Relaxed structures from a DFT study of Si(CH3)3(N(C(CH3)(NCH3))(CH3)) adsorbed on Ir(111)

They can include metastable forms and reference structures, such as a clean host or a free molecule. Learned potentials proposed many of the starting structures, and made any amorphous part.

A slab (C7H18Ir150N2Si), relaxed in rev-vdW-DF2 with the first 100 atoms held:
178
Lattice="13.643 0 0 -6.8215 11.8152 0 0 0 30" pbc="T T F"
Ir 1.364 0.788 6
Ir 4.093 0.788 6
Ir 6.821 0.788 6
Ir 9.55 0.788 6
Ir 12.279 0.788 6
Ir 0 3.151 6
Ir 2.729 3.151 6
Ir 5.457 3.151 6
Ir 8.186 3.151 6
Ir 10.914 3.151 6
Ir -1.364 5.514 6
Ir 1.364 5.514 6
Ir 4.093 5.514 6
Ir 6.822 5.514 6
Ir 9.55 5.514 6
Ir -2.729 7.877 6
Ir 0 7.877 6
Ir 2.729 7.877 6
Ir 5.457 7.877 6
Ir 8.186 7.877 6
Ir -4.093 10.24 6
Ir -1.364 10.24 6
Ir 1.364 10.24 6
Ir 4.093 10.24 6
Ir 6.822 10.24 6
Ir 0 0 8.228
Ir 2.729 0 8.228
Ir 5.457 0 8.228
Ir 8.186 0 8.228
Ir 10.914 0 8.228
Ir -1.364 2.363 8.228
Ir 1.364 2.363 8.228
Ir 4.093 2.363 8.228
Ir 6.822 2.363 8.228
Ir 9.55 2.363 8.228
Ir -2.729 4.726 8.228
Ir 0 4.726 8.228
Ir 2.729 4.726 8.228
Ir 5.457 4.726 8.228
Ir 8.186 4.726 8.228
Ir -4.093 7.089 8.228
Ir -1.364 7.089 8.228
Ir 1.364 7.089 8.228
Ir 4.093 7.089 8.228
Ir 6.821 7.089 8.228
Ir -5.457 9.452 8.228
Ir -2.729 9.452 8.228
Ir 0 9.452 8.228
Ir 2.729 9.452 8.228
Ir 5.457 9.452 8.228
Ir 0 1.575 10.456
Ir 2.729 1.575 10.456
Ir 5.457 1.575 10.456
Ir 8.186 1.575 10.456
Ir 10.914 1.575 10.456
Ir -1.364 3.938 10.456
Ir 1.364 3.938 10.456
Ir 4.093 3.938 10.456
Ir 6.822 3.938 10.456
Ir 9.55 3.938 10.456
Ir -2.729 6.301 10.456
Ir 0 6.301 10.456
Ir 2.729 6.301 10.456
Ir 5.457 6.301 10.456
Ir 8.186 6.301 10.456
Ir -4.093 8.665 10.456
Ir -1.364 8.665 10.456
Ir 1.364 8.665 10.456
Ir 4.093 8.665 10.456
Ir 6.821 8.665 10.456
Ir -5.457 11.027 10.456
Ir -2.729 11.027 10.456
Ir 0 11.027 10.456
Ir 2.729 11.027 10.456
Ir 5.457 11.027 10.456
Ir 1.364 0.788 12.684
Ir 4.093 0.788 12.684
Ir 6.821 0.788 12.684
Ir 9.55 0.788 12.684
Ir 12.279 0.788 12.684
Ir 0 3.151 12.684
Ir 2.729 3.151 12.684
Ir 5.457 3.151 12.684
Ir 8.186 3.151 12.684
Ir 10.914 3.151 12.684
Ir -1.364 5.514 12.684
Ir 1.364 5.514 12.684
Ir 4.093 5.514 12.684
Ir 6.822 5.514 12.684
Ir 9.55 5.514 12.684
Ir -2.729 7.877 12.684
Ir 0 7.877 12.684
Ir 2.729 7.877 12.684
Ir 5.457 7.877 12.684
Ir 8.186 7.877 12.684
Ir -4.093 10.24 12.684
Ir -1.364 10.24 12.684
Ir 1.364 10.24 12.684
Ir 4.093 10.24 12.684
Ir 6.822 10.24 12.684
Ir 5.458 -0.001 14.898
Ir 8.188 0.004 14.906
Ir 10.916 0 14.9
Ir -1.36 2.364 14.897
Ir 1.369 2.363 14.894
Ir 4.11 2.354 14.925
Ir 6.827 2.354 14.902
Ir 9.556 2.368 14.89
Ir -2.725 4.727 14.898
Ir 0.006 4.731 14.894
Ir 2.739 4.723 14.902
Ir 5.484 4.705 14.947
Ir 8.171 4.711 14.93
Ir -1.357 7.096 14.898
Ir 1.365 7.098 14.905
Ir 4.098 7.081 14.904
Ir 6.823 7.079 14.901
Ir 9.551 7.082 14.902
Ir -2.725 9.444 14.897
Ir 5.458 9.446 14.902
Ir 8.186 9.445 14.9
Ir 2.728 9.452 14.904
Ir -6.82 11.813 14.899
Ir -4.094 11.812 14.894
Ir 0.003 9.49 14.954
Ir 5.388 1.54 17.127
Ir 0 1.574 17.088
Ir 2.7 1.569 17.071
Ir 8.248 1.583 17.111
Ir 10.931 1.573 17.074
Ir -1.348 3.943 17.082
Ir 1.358 3.938 17.081
Ir 4.079 3.941 17.078
Ir 9.593 3.954 17.058
Ir -2.719 6.311 17.088
Ir 0.003 6.301 17.085
Ir 2.723 6.31 17.091
Ir 5.457 6.305 17.092
Ir 8.187 6.309 17.089
Ir -4.101 8.647 17.091
Ir -1.372 8.659 17.092
Ir 1.365 8.674 17.093
Ir 4.099 8.654 17.093
Ir 6.818 8.658 17.087
Ir -5.469 11.024 17.084
Ir -2.78 10.981 17.068
Ir 2.755 11.004 17.081
Ir 5.459 11.027 17.084
Ir 6.82 3.889 17.237
Ir -0.009 11.079 17.198
N 6.337 0.74 18.806
C 7.515 1.584 19.076
H 9.267 3.484 19.263
N 7.164 3.069 19.366
H 3.616 3.861 19.542
H -2.071 11.416 19.589
H 5.966 5.949 19.729
H 8.256 4.839 19.83
H 3.873 2.136 19.86
C 8.389 3.754 19.888
H 1.732 11.714 19.888
C 5.659 0.101 19.953
C 8.435 0.967 20.123
H 9.438 1.409 20.097
C 4.073 3.142 20.248
H -0.507 11.161 20.412
Si 5.849 3.6 20.601
H 5.375 0.842 20.713
C 5.933 5.467 20.721
H 8.619 3.456 20.923
H 8.031 1.063 21.145
H 3.533 3.257 21.206
H 5.008 5.809 21.215
H 6.786 5.831 21.311
C 6.303 2.912 22.301
H 6.211 1.821 22.398
H 7.309 3.201 22.635
H 5.588 3.359 23.011

A slab (C7H18Ir150N2Si), relaxed in rev-vdW-DF2 with the first 100 atoms held:
178
Lattice="13.643 0 0 -6.8215 11.8152 0 0 0 30" pbc="T T F"
Ir 1.364 0.788 6
Ir 4.093 0.788 6
Ir 6.821 0.788 6
Ir 9.55 0.788 6
Ir 12.279 0.788 6
Ir 0 3.151 6
Ir 2.729 3.151 6
Ir 5.457 3.151 6
Ir 8.186 3.151 6
Ir 10.914 3.151 6
Ir -1.364 5.514 6
Ir 1.364 5.514 6
Ir 4.093 5.514 6
Ir 6.822 5.514 6
Ir 9.55 5.514 6
Ir -2.729 7.877 6
Ir 0 7.877 6
Ir 2.729 7.877 6
Ir 5.457 7.877 6
Ir 8.186 7.877 6
Ir -4.093 10.24 6
Ir -1.364 10.24 6
Ir 1.364 10.24 6
Ir 4.093 10.24 6
Ir 6.822 10.24 6
Ir 0 0 8.228
Ir 2.729 0 8.228
Ir 5.457 0 8.228
Ir 8.186 0 8.228
Ir 10.914 0 8.228
Ir -1.364 2.363 8.228
Ir 1.364 2.363 8.228
Ir 4.093 2.363 8.228
Ir 6.822 2.363 8.228
Ir 9.55 2.363 8.228
Ir -2.729 4.726 8.228
Ir 0 4.726 8.228
Ir 2.729 4.726 8.228
Ir 5.457 4.726 8.228
Ir 8.186 4.726 8.228
Ir -4.093 7.089 8.228
Ir -1.364 7.089 8.228
Ir 1.364 7.089 8.228
Ir 4.093 7.089 8.228
Ir 6.821 7.089 8.228
Ir -5.457 9.452 8.228
Ir -2.729 9.452 8.228
Ir 0 9.452 8.228
Ir 2.729 9.452 8.228
Ir 5.457 9.452 8.228
Ir 0 1.575 10.456
Ir 2.729 1.575 10.456
Ir 5.457 1.575 10.456
Ir 8.186 1.575 10.456
Ir 10.914 1.575 10.456
Ir -1.364 3.938 10.456
Ir 1.364 3.938 10.456
Ir 4.093 3.938 10.456
Ir 6.822 3.938 10.456
Ir 9.55 3.938 10.456
Ir -2.729 6.301 10.456
Ir 0 6.301 10.456
Ir 2.729 6.301 10.456
Ir 5.457 6.301 10.456
Ir 8.186 6.301 10.456
Ir -4.093 8.665 10.456
Ir -1.364 8.665 10.456
Ir 1.364 8.665 10.456
Ir 4.093 8.665 10.456
Ir 6.821 8.665 10.456
Ir -5.457 11.027 10.456
Ir -2.729 11.027 10.456
Ir 0 11.027 10.456
Ir 2.729 11.027 10.456
Ir 5.457 11.027 10.456
Ir 1.364 0.788 12.684
Ir 4.093 0.788 12.684
Ir 6.821 0.788 12.684
Ir 9.55 0.788 12.684
Ir 12.279 0.788 12.684
Ir 0 3.151 12.684
Ir 2.729 3.151 12.684
Ir 5.457 3.151 12.684
Ir 8.186 3.151 12.684
Ir 10.914 3.151 12.684
Ir -1.364 5.514 12.684
Ir 1.364 5.514 12.684
Ir 4.093 5.514 12.684
Ir 6.822 5.514 12.684
Ir 9.55 5.514 12.684
Ir -2.729 7.877 12.684
Ir 0 7.877 12.684
Ir 2.729 7.877 12.684
Ir 5.457 7.877 12.684
Ir 8.186 7.877 12.684
Ir -4.093 10.24 12.684
Ir -1.364 10.24 12.684
Ir 1.364 10.24 12.684
Ir 4.093 10.24 12.684
Ir 6.822 10.24 12.684
Ir 5.458 0.002 14.897
Ir 8.188 0 14.893
Ir -1.363 2.36 14.902
Ir 1.366 2.36 14.901
Ir 4.096 2.367 14.9
Ir 6.823 2.372 14.9
Ir 9.548 2.366 14.898
Ir -2.728 4.726 14.895
Ir 0.001 4.725 14.899
Ir 2.732 4.725 14.892
Ir 5.463 4.748 14.942
Ir 8.184 4.749 14.93
Ir -1.366 7.091 14.897
Ir 1.366 7.09 14.897
Ir 4.106 7.082 14.919
Ir 6.818 7.09 14.921
Ir 9.528 7.077 14.933
Ir 5.469 9.443 14.91
Ir 8.178 9.443 14.906
Ir -2.727 9.453 14.892
Ir 0.001 9.454 14.891
Ir 2.733 9.451 14.9
Ir -4.094 11.811 14.902
Ir 4.097 11.813 14.903
Ir 6.824 11.808 14.9
Ir 0.001 1.573 17.085
Ir 2.723 1.569 17.089
Ir 5.457 1.573 17.084
Ir 8.191 1.571 17.079
Ir 10.916 1.574 17.09
Ir -1.361 3.936 17.086
Ir 1.361 3.934 17.083
Ir 4.071 3.917 17.087
Ir 6.819 3.917 17.083
Ir 9.571 3.922 17.077
Ir -2.692 6.292 17.074
Ir 0.002 6.305 17.088
Ir 2.7 6.291 17.071
Ir -4.058 8.708 17.058
Ir -1.357 8.669 17.081
Ir 1.357 8.669 17.08
Ir 4.068 8.698 17.057
Ir -5.46 11.033 17.09
Ir -2.72 11.034 17.085
Ir 0.002 11.03 17.082
Ir 2.718 11.038 17.083
Ir 5.466 11.035 17.085
Ir 5.422 6.296 17.214
Ir 8.234 6.316 17.216
Ir 6.812 8.642 17.215
N 7.995 6.865 19.136
C 6.879 7.752 19.219
H 6.871 3.467 19.323
N 5.649 6.854 19.344
H 4.347 8.556 19.256
H 3.729 4.381 19.669
H 3.556 7.01 19.688
H -3.953 8.053 19.682
H 9.868 6.29 19.85
C 4.464 7.607 19.831
C 9.157 7.119 19.969
H 8.14 4.425 20.141
H 7.886 9.44 20.083
H 6.133 9.569 20.148
C 7.104 4.08 20.221
C 6.966 8.866 20.253
Si 5.844 5.415 20.548
C 4.153 4.618 20.661
H 4.569 7.886 20.892
H 8.87 7.201 21.03
H 7.027 3.377 21.072
H 4.266 3.662 21.198
H 3.417 5.226 21.206
H 6.976 8.48 21.287
C 6.265 6.118 22.247
H 7.31 6.444 22.334
H 5.613 6.936 22.581
H 6.129 5.287 22.959

A slab (C7H18Ir150N2Si), relaxed in rev-vdW-DF2 with the first 100 atoms held:
178
Lattice="13.643 0 0 -6.8215 11.8152 0 0 0 30" pbc="T T F"
Ir 1.364 0.788 6
Ir 4.093 0.788 6
Ir 6.821 0.788 6
Ir 9.55 0.788 6
Ir 12.279 0.788 6
Ir 0 3.151 6
Ir 2.729 3.151 6
Ir 5.457 3.151 6
Ir 8.186 3.151 6
Ir 10.914 3.151 6
Ir -1.364 5.514 6
Ir 1.364 5.514 6
Ir 4.093 5.514 6
Ir 6.822 5.514 6
Ir 9.55 5.514 6
Ir -2.729 7.877 6
Ir 0 7.877 6
Ir 2.729 7.877 6
Ir 5.457 7.877 6
Ir 8.186 7.877 6
Ir -4.093 10.24 6
Ir -1.364 10.24 6
Ir 1.364 10.24 6
Ir 4.093 10.24 6
Ir 6.822 10.24 6
Ir 0 0 8.228
Ir 2.729 0 8.228
Ir 5.457 0 8.228
Ir 8.186 0 8.228
Ir 10.914 0 8.228
Ir -1.364 2.363 8.228
Ir 1.364 2.363 8.228
Ir 4.093 2.363 8.228
Ir 6.822 2.363 8.228
Ir 9.55 2.363 8.228
Ir -2.729 4.726 8.228
Ir 0 4.726 8.228
Ir 2.729 4.726 8.228
Ir 5.457 4.726 8.228
Ir 8.186 4.726 8.228
Ir -4.093 7.089 8.228
Ir -1.364 7.089 8.228
Ir 1.364 7.089 8.228
Ir 4.093 7.089 8.228
Ir 6.821 7.089 8.228
Ir -5.457 9.452 8.228
Ir -2.729 9.452 8.228
Ir 0 9.452 8.228
Ir 2.729 9.452 8.228
Ir 5.457 9.452 8.228
Ir 0 1.575 10.456
Ir 2.729 1.575 10.456
Ir 5.457 1.575 10.456
Ir 8.186 1.575 10.456
Ir 10.914 1.575 10.456
Ir -1.364 3.938 10.456
Ir 1.364 3.938 10.456
Ir 4.093 3.938 10.456
Ir 6.822 3.938 10.456
Ir 9.55 3.938 10.456
Ir -2.729 6.301 10.456
Ir 0 6.301 10.456
Ir 2.729 6.301 10.456
Ir 5.457 6.301 10.456
Ir 8.186 6.301 10.456
Ir -4.093 8.665 10.456
Ir -1.364 8.665 10.456
Ir 1.364 8.665 10.456
Ir 4.093 8.665 10.456
Ir 6.821 8.665 10.456
Ir -5.457 11.027 10.456
Ir -2.729 11.027 10.456
Ir 0 11.027 10.456
Ir 2.729 11.027 10.456
Ir 5.457 11.027 10.456
Ir 1.364 0.788 12.684
Ir 4.093 0.788 12.684
Ir 6.821 0.788 12.684
Ir 9.55 0.788 12.684
Ir 12.279 0.788 12.684
Ir 0 3.151 12.684
Ir 2.729 3.151 12.684
Ir 5.457 3.151 12.684
Ir 8.186 3.151 12.684
Ir 10.914 3.151 12.684
Ir -1.364 5.514 12.684
Ir 1.364 5.514 12.684
Ir 4.093 5.514 12.684
Ir 6.822 5.514 12.684
Ir 9.55 5.514 12.684
Ir -2.729 7.877 12.684
Ir 0 7.877 12.684
Ir 2.729 7.877 12.684
Ir 5.457 7.877 12.684
Ir 8.186 7.877 12.684
Ir -4.093 10.24 12.684
Ir -1.364 10.24 12.684
Ir 1.364 10.24 12.684
Ir 4.093 10.24 12.684
Ir 6.822 10.24 12.684
Ir 8.189 -0.001 14.896
Ir 10.917 0.002 14.894
Ir -1.363 2.359 14.899
Ir 1.368 2.358 14.898
Ir 4.093 2.358 14.9
Ir 6.825 2.363 14.897
Ir 9.553 2.36 14.897
Ir 0.002 4.723 14.9
Ir 2.73 4.724 14.903
Ir 5.459 4.723 14.901
Ir 8.189 4.724 14.898
Ir 10.915 4.723 14.898
Ir -4.091 7.106 14.932
Ir -1.364 7.088 14.896
Ir 1.367 7.088 14.903
Ir 4.095 7.087 14.9
Ir 6.826 7.087 14.895
Ir -2.741 9.445 14.928
Ir -5.452 9.451 14.932
Ir 0 9.45 14.899
Ir 2.733 9.451 14.899
Ir 5.462 9.453 14.894
Ir -6.802 11.803 14.934
Ir -4.106 11.803 14.928
Ir -1.365 11.813 14.899
Ir -0.003 1.6 17.076
Ir 2.734 1.596 17.087
Ir 5.466 1.584 17.08
Ir 8.188 1.575 17.084
Ir 10.914 1.574 17.084
Ir -1.365 3.937 17.089
Ir 1.366 3.939 17.088
Ir 4.092 3.937 17.089
Ir 6.821 3.931 17.086
Ir 9.552 3.935 17.084
Ir -2.711 6.281 17.076
Ir 0.005 6.298 17.084
Ir 2.729 6.298 17.085
Ir 5.449 6.293 17.089
Ir 8.168 6.28 17.074
Ir 6.785 8.633 17.074
Ir -1.342 8.657 17.081
Ir 1.367 8.663 17.086
Ir 4.088 8.661 17.089
Ir -2.704 11.04 17.075
Ir 0.012 11.028 17.081
Ir 2.728 11.028 17.085
Ir 5.427 11.019 17.067
Ir -4.084 8.664 17.208
Ir -5.454 11.031 17.229
N -5.718 10.67 19.287
H -2.105 11.499 19.367
H 8.39 6.762 19.462
H -1.215 8.209 19.539
N -4.394 8.723 19.521
H 0.465 0.796 19.715
H -3.496 6.82 19.702
H 5.963 11.427 19.668
C 8.039 9.453 19.78
C 9.203 7.302 19.983
C -6.63 11.582 19.987
H 3.216 0.137 20.216
C -2.708 11.324 20.276
H 6.861 7.816 20.504
C -1.536 8.462 20.566
H 6.048 9.383 20.57
Si -3.061 9.532 20.619
C 7.011 8.882 20.715
H -0.712 9.033 21.025
H 9.051 7.224 21.07
H -1.656 7.522 21.124
H -6.55 11.456 21.078
H -2.094 11.676 21.126
H 7.306 8.974 21.774
C -3.744 9.507 22.378
H -4.549 10.241 22.528
H -4.087 8.527 22.738
H -2.91 9.813 23.03

A slab (C7H18Ir150N2Si), relaxed in rev-vdW-DF2 with the first 100 atoms held:
178
Lattice="13.643 0 0 -6.8215 11.8152 0 0 0 30" pbc="T T F"
Ir 1.364 0.788 6
Ir 4.093 0.788 6
Ir 6.821 0.788 6
Ir 9.55 0.788 6
Ir 12.279 0.788 6
Ir 0 3.151 6
Ir 2.729 3.151 6
Ir 5.457 3.151 6
Ir 8.186 3.151 6
Ir 10.914 3.151 6
Ir -1.364 5.514 6
Ir 1.364 5.514 6
Ir 4.093 5.514 6
Ir 6.822 5.514 6
Ir 9.55 5.514 6
Ir -2.729 7.877 6
Ir 0 7.877 6
Ir 2.729 7.877 6
Ir 5.457 7.877 6
Ir 8.186 7.877 6
Ir -4.093 10.24 6
Ir -1.364 10.24 6
Ir 1.364 10.24 6
Ir 4.093 10.24 6
Ir 6.822 10.24 6
Ir 0 0 8.228
Ir 2.729 0 8.228
Ir 5.457 0 8.228
Ir 8.186 0 8.228
Ir 10.914 0 8.228
Ir -1.364 2.363 8.228
Ir 1.364 2.363 8.228
Ir 4.093 2.363 8.228
Ir 6.822 2.363 8.228
Ir 9.55 2.363 8.228
Ir -2.729 4.726 8.228
Ir 0 4.726 8.228
Ir 2.729 4.726 8.228
Ir 5.457 4.726 8.228
Ir 8.186 4.726 8.228
Ir -4.093 7.089 8.228
Ir -1.364 7.089 8.228
Ir 1.364 7.089 8.228
Ir 4.093 7.089 8.228
Ir 6.821 7.089 8.228
Ir -5.457 9.452 8.228
Ir -2.729 9.452 8.228
Ir 0 9.452 8.228
Ir 2.729 9.452 8.228
Ir 5.457 9.452 8.228
Ir 0 1.575 10.456
Ir 2.729 1.575 10.456
Ir 5.457 1.575 10.456
Ir 8.186 1.575 10.456
Ir 10.914 1.575 10.456
Ir -1.364 3.938 10.456
Ir 1.364 3.938 10.456
Ir 4.093 3.938 10.456
Ir 6.822 3.938 10.456
Ir 9.55 3.938 10.456
Ir -2.729 6.301 10.456
Ir 0 6.301 10.456
Ir 2.729 6.301 10.456
Ir 5.457 6.301 10.456
Ir 8.186 6.301 10.456
Ir -4.093 8.665 10.456
Ir -1.364 8.665 10.456
Ir 1.364 8.665 10.456
Ir 4.093 8.665 10.456
Ir 6.821 8.665 10.456
Ir -5.457 11.027 10.456
Ir -2.729 11.027 10.456
Ir 0 11.027 10.456
Ir 2.729 11.027 10.456
Ir 5.457 11.027 10.456
Ir 1.364 0.788 12.684
Ir 4.093 0.788 12.684
Ir 6.821 0.788 12.684
Ir 9.55 0.788 12.684
Ir 12.279 0.788 12.684
Ir 0 3.151 12.684
Ir 2.729 3.151 12.684
Ir 5.457 3.151 12.684
Ir 8.186 3.151 12.684
Ir 10.914 3.151 12.684
Ir -1.364 5.514 12.684
Ir 1.364 5.514 12.684
Ir 4.093 5.514 12.684
Ir 6.822 5.514 12.684
Ir 9.55 5.514 12.684
Ir -2.729 7.877 12.684
Ir 0 7.877 12.684
Ir 2.729 7.877 12.684
Ir 5.457 7.877 12.684
Ir 8.186 7.877 12.684
Ir -4.093 10.24 12.684
Ir -1.364 10.24 12.684
Ir 1.364 10.24 12.684
Ir 4.093 10.24 12.684
Ir 6.822 10.24 12.684
Ir 0.001 0 14.9
Ir -1.359 2.367 14.901
Ir 1.363 2.364 14.899
Ir 4.096 2.359 14.897
Ir 6.825 2.357 14.901
Ir 9.555 2.359 14.9
Ir -2.722 4.726 14.903
Ir 0.002 4.749 14.942
Ir 2.729 4.721 14.897
Ir 5.461 4.723 14.9
Ir 8.19 4.724 14.9
Ir -4.088 7.09 14.9
Ir -1.358 7.098 14.917
Ir 1.362 7.091 14.891
Ir 4.097 7.091 14.898
Ir 6.824 7.088 14.898
Ir -0.005 9.442 14.923
Ir 2.705 9.434 14.945
Ir -5.457 9.453 14.901
Ir -2.729 9.45 14.894
Ir 5.454 9.453 14.899
Ir -4.09 11.813 14.901
Ir -1.358 11.807 14.913
Ir 1.368 11.808 14.905
Ir 4.091 11.808 14.901
Ir 0.003 1.572 17.086
Ir 2.73 1.575 17.09
Ir 5.454 1.583 17.085
Ir 8.196 1.581 17.087
Ir 10.916 1.576 17.09
Ir -1.363 3.937 17.09
Ir 1.374 3.923 17.085
Ir 4.101 3.926 17.086
Ir 6.826 3.936 17.083
Ir 9.552 3.93 17.088
Ir -2.759 6.279 17.071
Ir 2.783 6.271 17.064
Ir 5.474 6.301 17.085
Ir 8.186 6.299 17.085
Ir -4.102 8.669 17.077
Ir 4.11 8.662 17.086
Ir 6.818 8.662 17.089
Ir -5.462 11.032 17.084
Ir -2.736 11.026 17.08
Ir 2.742 11.028 17.085
Ir 5.463 11.028 17.085
Ir 0.004 11.06 17.095
Ir 0.05 6.307 17.166
Ir 1.372 8.628 17.178
Ir -1.421 8.666 17.199
N 0.478 7.598 18.834
H 0.078 10.982 19.036
C -0.828 8.175 19.245
H -1.468 6.114 19.498
H 2.265 6.726 19.556
H 1.28 9.812 19.702
H -2.762 7.289 19.783
H -4.009 9.218 19.761
H 4.508 0.249 19.869
C -1.693 7.102 19.925
C 1.303 7.086 19.948
C 0.304 10.254 19.934
N -0.746 9.321 20.108
H 0.787 6.25 20.445
H 1.49 7.886 20.683
C -3.785 9.274 20.841
H 0.391 10.942 20.786
C -2.152 11.811 20.931
H -1.483 7.062 21.009
Si -2.075 9.954 21.181
H 5.558 0.543 21.278
H -3.973 8.29 21.29
H -4.508 9.985 21.274
H 3.803 0.381 21.492
C -1.543 9.552 22.936
H -1.52 8.467 23.115
H -0.542 9.952 23.157
H -2.248 9.996 23.656
